Relaxed point defects in Mg4SiS6 (Cc)

Each is one defect in a periodic cell, named by the atoms that it adds and removes. Nearby atoms may have rearranged, and its site needn't be the most stable one. Unless it was free, the lattice is the bulk crystal's, which may come from another functional.

One S vacancy (Mg24S35Si6, charge +2), loosely relaxed in r2SCAN:
65
Lattice="-6.0556 10.324 -0.0045 -6.0556 -10.324 -0.0045 -4.3136 0 11.3905" pbc="T T T"
Mg -8.088 -6.053 0.021
Mg -6.086 -2.821 0.024
Mg -7.915 0.789 0.02
S -8.224 -1.629 0.067
S -2.172 1.828 0.115
Mg -6.023 3.964 0.058
S -8.233 5.114 0.148
Mg -5.906 -9.185 0.292
Mg -2.055 -2.866 0.564
S -5.558 7.142 1.887
S -5.43 -6.751 1.979
S -5.385 0.162 1.997
Mg -9.149 -2.598 2.134
S -8.345 -4.981 2.233
Mg -3.062 0.978 2.235
S -8.314 1.828 2.223
Mg -9.096 4.169 2.235
S -5.231 -3.298 2.32
S -2.295 -1.4 2.445
S -11.234 0.233 2.434
S -5.245 3.61 2.4
Si -6.331 -5.011 2.844
Si -12.354 -1.471 2.922
Si -6.312 1.852 2.869
Mg -5.925 -1.357 3.918
Mg -5.982 5.664 3.941
Mg -11.979 2.214 4.034
S -8.276 -8.728 4.436
S -8.313 -1.947 4.371
S -8.334 4.99 4.392
S -6.211 -5.365 4.942
S -12.183 -1.885 4.99
S -6.221 1.513 4.966
Mg -4.086 2.7 5.529
Mg -8.249 -4.1 5.575
Mg -8.191 2.832 5.557
Mg -8.192 9.718 5.586
S -10.425 -5.216 5.717
S -4.31 -1.781 5.745
S -10.331 1.638 5.742
Mg -10.104 6.101 5.724
Mg -9.989 -0.79 5.774
S -7.531 6.596 7.631
Mg -5.192 -0.595 7.657
S -7.586 -0.341 7.734
Mg -11.156 -4.252 7.846
S -4.379 1.754 7.818
S -13.348 -0.041 7.882
Mg -10.356 2.625 7.928
S -7.634 -3.947 8.035
S -10.47 -1.879 8.008
S -7.759 3.092 8.043
S -10.573 5.076 7.956
Si -8.455 -2.087 8.599
Si -8.553 4.999 8.573
Si -14.965 0.816 8.872
Mg -13.835 -2.059 9.43
Mg -8.078 1.003 9.833
Mg -8.275 -5.583 9.921
S -9.982 9.484 9.857
S -10.604 -4.956 10.145
S -10.396 1.832 10.199
S -14.29 2.107 10.441
S -8.253 -1.723 10.697
S -8.457 5.358 10.655

One S vacancy (Mg24S35Si6, charge -2), relaxed in r2SCAN:
65
Lattice="-6.0556 10.324 -0.0045 -6.0556 -10.324 -0.0045 -4.3136 0 11.3905" pbc="T T T"
Mg -6.078 -9.704 0.001
Mg -6.124 -2.887 0.062
Mg -1.803 -2.629 0.081
S -8.287 -1.688 0.056
Mg -6.098 3.798 0.113
S -8.148 5.231 0.084
Mg -7.651 0.751 0.153
S -2.241 1.787 0.153
S -5.305 -6.691 2.033
S -5.868 0.233 2.007
S -5.423 7.097 2.032
Mg -8.897 3.968 2.067
S -8.256 -5.036 2.201
Mg -9.054 -2.653 2.184
S -2.226 -1.368 2.199
S -11.208 0.213 2.313
Mg -3.53 1.236 2.271
S -5.332 -3.158 2.403
S -5.235 3.448 2.413
Si -7.017 2.076 2.562
Si -6.247 -4.969 2.883
Si -6.3 8.854 2.882
Mg -11.957 2.092 3.923
Mg -5.867 5.439 3.866
Mg -5.986 -1.052 4.146
S -8.237 4.892 4.308
S -8.31 -8.72 4.406
S -8.352 -1.933 4.441
S -6.2 -5.32 4.972
S -12.257 -1.759 4.976
Mg -7.843 2.496 5.213
S -5.819 1.094 5.477
Mg -9.985 6.026 5.648
Mg -8.279 9.739 5.561
Mg -8.21 -4.054 5.697
S -10.256 1.671 5.673
S -10.379 -5.239 5.784
S -4.277 -1.888 5.784
Mg -10.048 -0.761 5.817
Mg -4.002 2.624 5.902
Mg -5.184 -0.373 7.587
S -7.396 -7.077 7.831
S -7.66 -0.227 7.787
Mg -11.026 2.688 7.775
S -7.516 6.695 7.797
Mg -11.198 -4.269 7.901
S -7.446 3.24 7.857
S -10.446 5.072 7.883
S -7.499 -3.672 8.043
S -10.512 -1.884 7.993
S -13.614 -0.187 7.956
S -4.332 1.891 8.323
Si -8.455 4.947 8.543
Si -8.511 -1.936 8.67
Si -14.413 1.594 8.73
Mg -14.241 -2.014 9.599
Mg -8.008 1.453 9.567
Mg -8.031 -5.518 9.687
S -10.393 1.836 9.976
S -10.564 8.906 9.988
S -10.456 -5.005 10.137
S -8.43 5.124 10.66
S -8.394 -1.717 10.759
S -14.22 1.719 10.836
Mg -12.272 -6.128 11.378

One S vacancy (Mg24S35Si6, charge -1, atomic moments summing to 0.3 μB), loosely relaxed in r2SCAN:
65
Lattice="-6.0556 10.324 -0.0045 -6.0556 -10.324 -0.0045 -4.3136 0 11.3905" pbc="T T T"
Mg -6.07 -2.848 0.039
Mg -6.068 -9.752 0.073
Mg -1.812 -2.716 0.122
S -8.23 -1.637 0.097
Mg -7.69 0.822 0.142
S -2.182 1.785 0.106
Mg -6.075 3.838 0.054
S -8.18 5.163 0.139
S -5.75 0.25 1.97
S -5.424 7.113 2.048
S -5.25 -6.688 2.05
S -8.217 -5.051 2.194
Mg -9.04 -2.688 2.171
S -2.223 -1.394 2.185
Mg -3.327 0.996 2.177
Mg -8.795 3.806 2.162
S -5.305 -3.141 2.39
S -11.235 0.246 2.383
S -5.227 3.532 2.379
Si -6.791 2.043 2.765
Si -6.206 -4.964 2.867
Si -6.301 8.861 2.904
Mg -5.901 5.482 3.889
Mg -12.016 2.18 3.955
Mg -6.046 -1.099 4.059
S -8.369 -8.742 4.378
S -8.374 -1.941 4.425
S -8.278 4.929 4.362
S -6.185 -5.3 4.965
S -12.314 -1.787 4.991
S -6.227 1.463 4.981
Mg -8.208 -4.062 5.702
Mg -10.109 -0.767 5.74
S -10.357 1.677 5.74
Mg -4.151 2.633 5.681
Mg -8.139 2.811 5.664
Mg -10.027 6.121 5.651
Mg -8.267 9.798 5.674
S -10.388 -5.228 5.773
S -4.339 -1.765 5.77
S -7.516 -0.226 7.728
S -7.5 -7.063 7.803
Mg -11.17 2.662 7.831
S -7.526 6.719 7.77
Mg -11.196 -4.249 7.884
S -10.438 -1.87 7.941
Mg -5.113 -0.77 7.886
S -10.415 5.027 7.85
S -7.43 -3.679 8.046
S -13.488 -0.205 8.007
S -4.358 1.602 7.959
S -7.357 3.282 8.008
Si -8.438 -1.922 8.608
Si -14.471 1.542 8.631
Si -8.447 4.99 8.581
Mg -7.996 1.349 9.586
Mg -8.046 -5.557 9.717
Mg -14.137 -2.069 9.663
S -10.367 1.838 9.961
S -10.453 -4.976 10.119
S -10.472 8.794 10.12
S -8.338 -1.657 10.703
S -14.358 1.756 10.741
S -8.428 5.23 10.686
Mg -12.263 -6.112 11.362

One Mg vacancy (Mg23S36Si6, charge -2), relaxed in r2SCAN:
65
Lattice="-6.0556 10.324 -0.0045 -6.0556 -10.324 -0.0045 -4.3136 0 11.3905" pbc="T T T"
Mg -1.864 -2.703 0.013
S -8.181 -1.654 0.035
Mg -7.884 0.776 -0.002
Mg -6.028 -9.861 0.128
Mg -6.056 -2.911 0.09
S -2.114 1.754 0.112
Mg -6.011 4.038 0.056
S -8.215 5.192 0.096
Mg -7.659 -6.162 0.244
S -5.519 -6.63 1.899
S -5.41 0.165 2.024
S -5.484 6.895 2.032
S -2.154 -1.439 2.111
S -8.295 -4.788 2.212
Mg -9.265 -2.354 2.156
S -10.959 -0.127 2.248
S -8.294 1.904 2.159
Mg -9.209 4.233 2.171
Mg -3.033 0.922 2.257
S -5.192 -3.218 2.395
S -5.219 3.594 2.397
Si -6.244 8.711 2.829
Si -6.304 -4.961 2.9
Si -6.322 1.875 2.88
Mg -5.945 -1.323 3.981
Mg -5.994 5.543 4.022
S -8.44 -8.764 4.443
S -8.352 -1.855 4.417
S -8.369 4.941 4.4
S -12.312 -1.905 4.932
S -6.231 -5.193 4.997
S -6.31 1.546 4.975
Mg -8.26 -4.008 5.625
Mg -8.223 9.814 5.608
Mg -10.165 -0.677 5.651
Mg -4.117 2.615 5.678
Mg -8.321 2.801 5.709
Mg -10.118 6.11 5.732
S -10.411 -5.238 5.793
S -4.314 -1.769 5.795
S -10.394 1.672 5.83
S -7.517 6.682 7.738
S -7.508 -7.076 7.783
S -7.475 -0.198 7.794
Mg -11.171 -4.189 7.874
S -10.441 -1.817 7.877
Mg -5.084 -0.766 7.896
Mg -11.162 2.636 7.853
S -7.48 -3.672 8.004
S -13.542 -0.231 8
S -4.412 1.62 7.951
S -7.403 3.233 8.007
S -10.422 5.035 7.967
Si -8.461 -8.784 8.578
Si -8.456 -1.904 8.571
Si -8.415 4.966 8.611
Mg -14.116 -2.146 9.642
Mg -8.083 -5.579 9.669
Mg -8.027 1.367 9.656
S -10.451 -4.961 10.079
S -10.42 1.929 10.12
S -10.446 8.732 10.093
S -8.385 -1.658 10.675
S -14.441 1.778 10.679
S -8.271 5.213 10.704

One interstitial S atom (Mg24S37Si6, charge -2), relaxed in r2SCAN:
67
Lattice="-6.0556 10.324 -0.0045 -6.0556 -10.324 -0.0045 -4.3136 0 11.3905" pbc="T T T"
S -8.349 -1.654 0.007
S -2.168 1.949 0.04
Mg -6.045 3.865 0.065
Mg -6.201 -9.892 0.289
Mg -7.907 7.435 0.604
S -1.777 -0.758 1.852
S -5.238 -6.595 2.025
S -5.266 0.111 2.022
S -8.181 1.948 2.058
S -5.283 7.201 2.113
S -8.381 -5.241 2.194
S -5.895 -3.037 2.242
Mg -8.787 -2.747 2.211
Mg -3.163 1.442 2.216
S -5.092 3.49 2.357
Mg -8.881 4.394 2.367
S -10.892 0.317 2.577
Si -6.379 -5.005 2.801
Si -6.251 1.798 2.819
Si -12.154 -1.319 2.893
S -8.689 6.709 2.974
Mg -11.858 2.275 4.013
Mg -5.948 -1.219 4.084
Mg -6.47 5.951 4.056
S -8.267 -8.625 4.465
S -8.356 -1.909 4.514
S -8.126 4.278 4.809
S -6.172 -5.248 4.897
S -6.151 1.331 4.914
S -12.404 -1.772 4.97
Mg -9.774 6.07 5.243
Mg -4.124 2.757 5.641
S -10.483 -5.13 5.679
Mg -8.237 -4.077 5.677
Mg -10.212 -0.844 5.725
Mg -8.344 9.854 5.683
S -4.326 -1.836 5.825
S -10.465 1.557 5.946
Mg -8.131 2.298 6.062
S -10.427 5.039 7.699
S -7.512 6.664 7.734
S -7.587 -7.09 7.786
Mg -11.182 -4.228 7.835
S -7.517 -0.203 7.775
S -4.445 1.56 7.807
Mg -5.118 -0.863 7.945
Mg -11.231 2.732 7.934
S -7.485 -3.698 8.017
S -10.469 -1.841 8.004
S -13.602 -0.246 8.05
S -7.432 3.175 8.254
Si -8.518 4.963 8.519
Si -8.555 -8.808 8.587
Si -8.443 -1.936 8.609
Mg -8.112 -5.605 9.705
Mg -14.313 -2.223 9.669
Mg -8.113 1.158 9.802
S -10.492 -4.938 10.077
S -10.5 1.813 10.084
S -10.568 8.716 10.172
S -8.539 5.368 10.624
S -8.322 -1.643 10.705
S -14.621 1.797 10.678
Mg -12.39 -5.994 11.219
Mg -10.47 -2.718 11.189
Mg -12.401 0.773 11.297
S -12.456 5.058 11.364

One interstitial S atom (Mg24S37Si6, charge -1, atomic moments summing to 0.7 μB), relaxed in r2SCAN:
67
Lattice="-6.0556 10.324 -0.0045 -6.0556 -10.324 -0.0045 -4.3136 0 11.3905" pbc="T T T"
S -8.323 -1.657 0.02
S -8.15 5.15 0.036
S -2.164 1.868 0.075
Mg -6.033 3.92 0.061
Mg -6.156 -9.82 0.19
Mg -1.721 -2.763 0.155
S -5.25 -6.594 2.023
S -2.03 -1.112 1.962
S -5.37 0.112 1.986
S -8.248 1.945 2.115
S -5.337 7.153 2.074
S -8.353 -5.191 2.233
Mg -8.873 -2.742 2.189
Mg -3.197 1.279 2.205
S -5.737 -3.052 2.261
S -5.106 3.493 2.347
Mg -8.913 4.383 2.335
S -11.122 0.312 2.442
Si -6.339 -4.978 2.828
Si -6.287 1.824 2.819
Si -12.257 -1.397 2.858
S -8.674 6.603 3.35
Mg -11.928 2.273 3.989
Mg -5.976 -1.217 4.066
Mg -6.291 5.941 4.148
S -8.296 -8.682 4.431
S -8.372 -1.907 4.469
S -8.102 4.357 4.785
S -6.161 -5.262 4.924
S -6.157 1.367 4.913
S -12.347 -1.775 4.963
Mg -9.846 6.07 5.526
Mg -4.101 2.743 5.64
S -10.44 -5.142 5.706
Mg -8.212 -4.064 5.671
Mg -8.327 9.807 5.661
S -4.361 -1.794 5.839
Mg -10.176 -0.832 5.753
S -10.467 1.577 5.881
Mg -8.149 2.312 6.024
S -7.566 -0.178 7.735
S -7.523 6.647 7.703
S -7.566 -7.06 7.756
S -4.437 1.623 7.841
S -10.447 5.029 7.81
Mg -11.178 -4.249 7.858
Mg -5.154 -0.761 7.89
Mg -11.233 2.691 7.916
S -7.472 -3.68 8.018
S -10.488 -1.852 8
S -13.574 -0.214 8.009
S -7.437 3.167 8.225
Si -8.522 -8.776 8.565
Si -8.459 -1.926 8.58
Si -8.496 4.956 8.557
Mg -14.22 -2.164 9.607
Mg -8.097 -5.609 9.712
Mg -8.129 1.179 9.783
S -10.48 -4.953 10.097
S -10.503 1.849 10.1
S -10.496 8.808 10.098
S -8.312 -1.62 10.671
S -14.554 1.83 10.657
S -8.466 5.351 10.652
Mg -10.442 -2.743 11.231
Mg -12.326 -6.044 11.306
Mg -12.352 0.774 11.354

One interstitial Mg atom (Mg25S36Si6, charge +2), relaxed in r2SCAN:
67
Lattice="-6.0556 10.324 -0.0045 -6.0556 -10.324 -0.0045 -4.3136 0 11.3905" pbc="T T T"
Mg -7.965 0.722 0.02
Mg -7.841 -6.157 0.102
S -8.242 -1.711 0.095
S -2.161 1.747 0.059
S -8.254 5.173 0.083
S -5.406 -6.69 2.035
S -2.171 -1.516 2.043
S -5.371 7.052 2.025
S -5.377 0.157 2.06
Mg -9.044 4.067 2.102
Mg -9.023 -2.695 2.198
Mg -3.043 0.91 2.169
S -8.305 -5.075 2.314
S -11.303 0.208 2.322
S -8.324 1.748 2.284
S -5.344 3.652 2.297
S -5.397 -3.181 2.356
Si -6.305 1.885 2.859
Si -6.235 8.781 2.854
Si -6.309 -5.013 2.952
Mg -3.277 -2.997 3.56
Mg -11.991 2.111 3.946
Mg -5.895 5.557 3.94
Mg -6.134 -1.033 4.121
S -8.433 5.123 4.325
S -8.311 -8.78 4.389
S -8.386 -1.924 4.443
S -12.39 -1.877 4.937
S -6.177 -5.28 5.044
S -6.204 1.611 4.971
S -4.24 -1.861 5.626
Mg -8.233 -4.048 5.724
Mg -10.144 -0.796 5.74
Mg -8.25 2.775 5.731
S -10.408 -5.224 5.781
S -10.417 1.647 5.785
Mg -3.952 2.699 5.762
Mg -8.177 9.88 5.82
Mg -10.135 5.993 6.115
S -7.602 -7.112 7.691
S -7.559 -0.232 7.658
S -7.678 6.627 7.674
S -4.367 1.423 7.838
Mg -11.296 -4.301 7.868
S -10.482 -1.937 7.908
Mg -5.197 -0.897 7.868
Mg -11.294 2.481 7.931
S -7.416 3.196 8.031
S -7.388 -3.668 8.058
S -13.388 -0.223 8.108
S -10.524 4.866 8.18
Si -8.474 -1.934 8.541
Si -8.457 -8.833 8.592
Si -8.458 4.902 8.656
Mg -8.092 1.235 9.65
Mg -8.125 -5.65 9.659
Mg -14.141 -2.237 9.683
S -10.486 -4.995 10.086
S -10.47 1.822 10.144
S -10.453 8.738 10.058
S -8.384 -1.582 10.636
S -14.462 1.854 10.675
S -8.289 5.256 10.727
Mg -6.217 -2.749 11.204
Mg -10.396 -2.846 11.289
Mg -10.374 4.019 11.297
Mg -10.388 -9.783 11.364

One interstitial Mg atom (Mg25S36Si6, charge +1, atomic moments summing to 0.3 μB), relaxed in r2SCAN:
67
Lattice="-6.0556 10.324 -0.0045 -6.0556 -10.324 -0.0045 -4.3136 0 11.3905" pbc="T T T"
Mg -6.08 -9.793 0
Mg -7.969 0.721 0.025
Mg -7.855 -6.148 0.091
S -8.242 -1.712 0.085
S -2.158 1.757 0.062
S -8.252 5.169 0.078
S -5.397 -6.69 2.036
S -2.172 -1.473 2.023
S -5.375 7.052 2.023
S -5.374 0.152 2.057
Mg -9.039 4.078 2.117
Mg -9.029 -2.684 2.193
Mg -3.05 0.936 2.174
S -8.3 -5.061 2.3
S -11.279 0.213 2.336
S -8.324 1.755 2.273
S -5.319 3.639 2.294
S -5.384 -3.169 2.351
Si -6.303 -5.005 2.947
Si -6.305 1.879 2.863
Si -6.239 8.789 2.854
Mg -3.234 -3.006 3.539
Mg -5.911 5.54 3.928
Mg -11.984 2.119 3.954
Mg -6.118 -1.045 4.121
S -8.422 5.093 4.342
S -8.312 -8.764 4.398
S -8.386 -1.922 4.44
S -12.404 -1.884 4.942
S -6.191 -5.285 5.044
S -6.208 1.591 4.979
S -4.245 -1.859 5.639
Mg -8.239 -4.046 5.716
Mg -10.166 -0.805 5.724
Mg -8.243 2.786 5.742
S -10.41 -5.225 5.775
S -10.413 1.637 5.793
Mg -3.978 2.691 5.763
Mg -8.188 9.872 5.803
Mg -10.135 5.985 6.098
S -7.592 -7.114 7.7
S -7.56 -0.226 7.665
S -7.666 6.62 7.676
Mg -11.295 -4.304 7.865
S -10.485 -1.94 7.9
Mg -5.191 -0.882 7.859
S -4.386 1.454 7.863
Mg -11.286 2.481 7.929
S -7.388 -3.67 8.042
S -7.408 3.185 8.049
S -13.409 -0.228 8.093
S -10.525 4.866 8.176
Si -8.473 -1.936 8.536
Si -8.466 -8.831 8.595
Si -8.458 4.896 8.657
Mg -8.121 -5.642 9.652
Mg -14.146 -2.236 9.672
Mg -8.091 1.234 9.656
S -10.484 -4.999 10.085
S -10.474 1.814 10.144
S -10.456 8.742 10.055
S -8.382 -1.597 10.637
S -14.468 1.843 10.682
S -8.304 5.262 10.734
Mg -6.207 -2.745 11.225
Mg -10.394 -2.853 11.3
Mg -10.375 4.01 11.3

One interstitial Si atom (Mg24S36Si7, charge +4), loosely relaxed in r2SCAN:
67
Lattice="-6.0556 10.324 -0.0045 -6.0556 -10.324 -0.0045 -4.3136 0 11.3905" pbc="T T T"
Mg -8.014 0.805 0.026
Mg -6.097 -9.733 0.074
Mg -7.826 -6.071 0.064
S -8.238 -1.628 0.107
S -2.16 1.825 0.167
Mg -9.11 4.135 1.946
S -5.431 -6.696 1.997
S -5.431 0.204 2.022
S -5.401 7.096 2.02
Mg -9.057 -2.54 2.21
S -2.299 -1.536 2.206
S -8.222 -4.892 2.26
S -5.238 -3.19 2.28
Mg -3.33 1.495 2.253
S -8.379 1.849 2.3
S -5.244 3.622 2.298
S -11.354 0.171 2.39
Si -6.363 1.918 2.849
Si -6.258 -5.015 2.951
Si -6.272 8.757 2.974
Si -3.429 -2.906 3.4
S -8.512 5.594 3.937
Mg -5.763 5.603 3.907
Mg -11.942 2.138 3.959
Mg -6.157 -0.855 4.132
S -8.251 -8.717 4.379
S -8.362 -1.844 4.47
S -6.108 -5.255 5.029
S -12.429 -1.886 5.035
S -6.119 1.633 4.957
S -4.085 -1.941 5.223
Mg -8.148 -3.98 5.705
Mg -10.256 -0.859 5.73
S -10.328 -5.193 5.765
S -10.428 1.576 5.836
Mg -3.814 2.74 5.816
Mg -8.211 10.016 5.937
Mg -9.983 5.932 6.036
Mg -8.114 1.976 6.3
S -4.154 0.963 7.543
S -7.719 6.633 7.619
S -7.698 -7.114 7.657
S -7.574 -0.086 7.745
Mg -11.345 -4.384 7.824
S -7.131 -3.445 7.985
S -10.438 -2.001 7.962
Mg -11.392 2.371 7.951
S -10.463 4.753 8.063
Mg -5.412 -1.117 8.156
S -13.144 -0.176 8.18
S -7.229 3.233 8.203
Si -8.433 -1.88 8.544
Si -14.462 1.411 8.574
Si -8.442 4.896 8.652
Mg -8.12 -5.666 9.63
Mg -14.118 -2.251 9.711
Mg -8.102 1.276 9.83
S -10.454 -4.958 10.038
S -10.48 1.857 10.171
S -10.416 8.756 10.233
S -8.303 -1.536 10.639
S -14.551 1.895 10.633
S -8.3 5.355 10.715
Mg -10.456 -2.674 10.908
Mg -6.18 -2.771 11.319
Mg -10.33 4.047 11.284
S -12.526 5.167 11.367

One interstitial Si atom (Mg24S36Si7, charge +3, atomic moments summing to 0.5 μB), loosely relaxed in r2SCAN:
67
Lattice="-6.0556 10.324 -0.0045 -6.0556 -10.324 -0.0045 -4.3136 0 11.3905" pbc="T T T"
Mg -6.052 -9.712 0.004
Mg -7.874 -6.093 0.011
Mg -7.948 0.766 0.048
S -8.222 -1.655 0.063
S -2.152 1.798 0.172
Mg -9.097 4.096 1.947
S -5.413 -6.757 2.038
S -2.198 -1.626 1.982
S -5.29 7.045 1.983
S -5.404 0.121 2.142
S -8.142 -4.866 2.205
S -5.152 -3.254 2.242
Mg -8.997 -2.518 2.203
S -11.338 0.146 2.344
Mg -3.294 1.392 2.257
S -8.329 1.817 2.309
S -5.193 3.564 2.287
Si -6.323 1.882 2.885
Si -6.237 8.697 2.854
Si -6.201 -5.038 2.956
Si -3.271 -2.965 3.296
S -8.445 5.486 3.935
Mg -5.768 5.56 3.868
Mg -11.97 2.07 3.966
S -8.291 -8.78 4.428
Mg -6.09 -0.815 4.369
S -8.331 -1.833 4.466
S -12.452 -1.949 4.925
S -6.101 -5.228 5.036
S -6.103 1.694 5.004
S -10.334 -5.174 5.745
Mg -8.156 -3.982 5.7
Mg -10.285 -0.888 5.655
S -4.353 -1.76 5.841
S -10.452 1.544 5.832
Mg -8.254 9.819 5.792
Mg -9.847 -7.557 5.9
Mg -10.011 6.118 6.049
Mg -8.134 1.887 6.32
S -7.679 6.599 7.612
S -7.611 -7.109 7.664
S -7.534 -0.154 7.745
Mg -11.289 -4.288 7.817
S -10.518 -1.9 7.893
Mg -11.315 2.47 7.941
Mg -5.137 -0.789 7.968
S -4.418 1.556 7.97
S -10.5 4.84 8.047
S -7.365 -3.588 8.062
S -13.454 -0.22 8.089
S -7.337 3.188 8.219
Si -8.522 -1.897 8.519
Si -8.474 -8.812 8.616
Si -8.478 4.897 8.627
Mg -8.124 -5.62 9.592
Mg -14.152 -2.233 9.66
Mg -8.096 1.234 9.818
S -10.475 -4.969 10.041
S -10.44 8.797 10.135
S -10.47 1.849 10.16
S -8.389 -1.513 10.609
S -14.417 1.888 10.693
S -8.319 5.363 10.69
Mg -6.245 -2.785 11.027
Mg -10.42 -2.794 11.153
Mg -10.329 4.034 11.292
S -12.527 5.156 11.364

S in place of one Mg atom (Mg23S37Si6, charge +2), loosely relaxed in r2SCAN:
66
Lattice="-6.0556 10.324 -0.0045 -6.0556 -10.324 -0.0045 -4.3136 0 11.3905" pbc="T T T"
Mg -6.03 -2.979 0.025
S -11.928 0.223 0.045
Mg -6.037 4.04 0.041
Mg -1.947 -2.703 0.102
S -8.151 -1.755 0.101
S -2.289 1.934 0.079
S -8.234 5.206 0.115
Mg -7.291 0.497 0.297
S -11.036 -0.076 1.914
S -5.461 6.954 2.05
S -2.191 -1.343 2.133
S -5.405 0.152 2.071
S -8.274 1.88 2.102
S -5.433 -6.833 2.185
S -8.28 -5.034 2.221
Mg -9.091 -2.711 2.169
Mg -3.082 1.104 2.175
Mg -9.139 4.241 2.197
S -5.162 -3.337 2.328
S -5.174 3.553 2.36
Si -6.31 8.717 2.813
Si -6.287 -5.023 2.883
Si -6.339 1.887 2.915
Mg -5.922 -1.45 3.917
Mg -5.911 5.407 3.951
S -8.323 -1.881 4.352
Mg -12.183 2.641 4.423
S -8.311 4.99 4.377
S -8.368 -8.7 4.46
S -12.154 -1.544 4.876
S -6.236 -5.197 5.021
S -6.324 1.607 5.001
Mg -8.228 9.79 5.647
Mg -8.281 -3.957 5.7
Mg -4.152 2.657 5.723
Mg -8.269 2.941 5.74
S -10.375 -5.235 5.786
S -4.318 -1.761 5.754
Mg -9.91 -0.658 5.813
S -10.416 1.739 5.843
Mg -10.001 6.145 5.76
S -7.592 6.707 7.6
S -7.654 -0.141 7.714
Mg -5.277 -0.845 7.801
Mg -11.287 -4.321 7.853
S -10.481 -1.935 7.871
S -4.517 1.519 7.923
S -10.485 4.997 7.912
S -7.329 -3.535 8.003
S -13.525 -0.236 8.027
Mg -11.243 2.612 7.981
S -7.366 3.331 8.026
S -7.593 -7.143 8.094
Si -8.615 -8.912 8.581
Si -8.509 -1.88 8.585
Si -8.484 5.025 8.553
Mg -8.061 -5.294 9.639
Mg -13.948 -2.234 9.609
Mg -8.04 1.451 9.616
S -10.462 -5.011 10.067
S -10.4 1.923 10.137
S -10.339 8.66 10.121
S -8.399 5.409 10.639
S -8.402 -1.64 10.682
S -14.677 1.433 10.789
Mg -12.286 -6.05 11.365

S in place of one Mg atom (Mg23S37Si6, charge +4), loosely relaxed in r2SCAN:
66
Lattice="-6.0556 10.324 -0.0045 -6.0556 -10.324 -0.0045 -4.3136 0 11.3905" pbc="T T T"
Mg -7.828 -6.101 0.11
Mg -1.701 -2.659 0.141
S -8.323 -1.677 0.059
Mg -8.164 0.716 0.109
S -8.135 5.222 0.093
Mg -5.98 4.127 0.306
S -5.361 0.601 1.444
S -5.388 -6.475 1.894
S -5.466 7.166 1.982
Mg -2.802 0.852 2.055
Mg -9.099 -2.641 2.176
Mg -9.047 4.342 2.18
S -8.358 -5.003 2.27
S -2.304 -1.53 2.289
S -8.386 1.93 2.265
S -5.459 -2.946 2.375
S -11.377 0.35 2.41
S -5.279 3.786 2.621
Si -6.338 -4.805 2.831
Si -6.367 2.019 2.802
Si -6.338 8.879 2.894
Mg -6.121 -7.891 3.805
Mg -6.017 5.863 4.099
S -8.358 -8.742 4.312
Mg -6.16 -1.436 4.323
S -8.309 4.921 4.44
S -8.51 -1.94 4.47
S -6.172 1.249 4.773
S -6.186 -5.216 4.92
S -12.325 -1.849 4.985
Mg -4.158 2.733 5.37
Mg -8.059 2.771 5.596
Mg -10.025 6.147 5.629
Mg -8.285 9.774 5.6
Mg -8.315 -4.107 5.667
S -10.49 -5.214 5.828
S -10.526 1.848 5.778
S -4.328 -1.798 5.861
Mg -10.199 -0.878 5.856
S -7.153 -7.259 7.404
S -7.489 -0.346 7.634
S -11.185 2.64 7.643
S -7.773 6.478 7.646
S -4.17 1.744 7.711
Mg -11.268 -4.214 7.904
Mg -5.04 -0.675 7.912
S -10.577 4.652 7.892
S -7.507 -3.863 8.036
S -13.456 -0.382 7.979
S -7.579 2.922 8.028
S -10.458 -1.857 8.065
Si -14.356 1.406 8.433
Si -8.398 -2.035 8.573
Si -8.42 4.719 8.611
Mg -14.219 -2.298 9.662
Mg -7.894 0.924 9.744
Mg -8.181 -5.516 9.869
S -10.534 -4.89 10.131
S -10.425 8.884 10.121
S -14.309 2.037 10.467
S -8.234 -1.638 10.659
S -8.377 5.198 10.654
S -10.114 1.569 11.038
Mg -10.404 -2.713 11.326
Mg -10.219 -9.652 11.383
S -6.319 1.802 11.385

S in place of one Mg atom (Mg23S37Si6, charge -2), relaxed in r2SCAN:
66
Lattice="-6.0556 10.324 -0.0045 -6.0556 -10.324 -0.0045 -4.3136 0 11.3905" pbc="T T T"
Mg -1.762 -2.541 0.031
Mg -6.078 4.073 0.034
Mg -7.923 -6.132 0.084
Mg -6.051 -2.823 0.06
S -8.21 -1.605 0.093
S -2.225 1.857 0.132
S -8.239 5.282 0.164
S -5.417 -6.67 2.082
S -5.351 0.234 2.066
Mg -2.938 0.858 2.146
S -5.405 7.082 2.051
S -8.282 -4.897 2.246
Mg -9.103 -2.498 2.198
S -8.29 1.883 2.223
Mg -9.073 4.246 2.206
S -2.211 -1.508 2.259
S -5.223 -3.192 2.388
S -5.306 3.715 2.384
S -11.057 0.086 2.773
Si -6.291 -4.924 2.919
Si -6.295 1.938 2.892
Si -6.292 8.785 2.971
Mg -5.918 -1.224 3.998
Mg -11.948 2.132 3.991
Mg -5.993 5.643 4.014
S -8.279 -8.769 4.416
S -8.285 -1.865 4.426
S -8.354 4.985 4.442
S -6.215 -5.206 5.018
S -12.417 -2.031 5.048
S -6.215 1.637 4.988
Mg -10.261 -0.704 5.387
Mg -8.256 -3.99 5.669
Mg -3.981 2.721 5.715
Mg -10.083 6.205 5.729
Mg -8.242 9.766 5.728
S -10.405 -5.18 5.768
S -4.341 -1.694 5.803
Mg -8.222 2.88 5.757
S -10.384 1.722 5.85
S -7.507 -7.054 7.697
S -10.422 -1.676 7.808
S -7.392 -0.197 7.815
S -7.406 6.688 7.825
Mg -11.013 -4.092 7.923
S -4.384 1.689 7.888
Mg -11.19 2.682 7.939
S -10.382 5.029 7.889
S -7.704 -3.758 8.051
Mg -4.994 -0.703 8.054
S -13.621 -0.216 8.104
S -7.451 3.203 8.08
Si -8.477 -8.703 8.642
Si -8.458 -1.86 8.551
Si -8.384 4.997 8.619
S -10.613 7.603 9.392
Mg -8.128 -5.752 9.813
Mg -14.245 -2.138 9.75
Mg -8.054 1.285 9.769
S -10.483 -4.932 10.176
S -10.479 1.938 10.15
S -10.348 9.434 10.553
S -8.373 -1.583 10.665
S -14.437 2.042 10.685
S -8.349 5.279 10.719
Mg -12.365 0.86 11.344
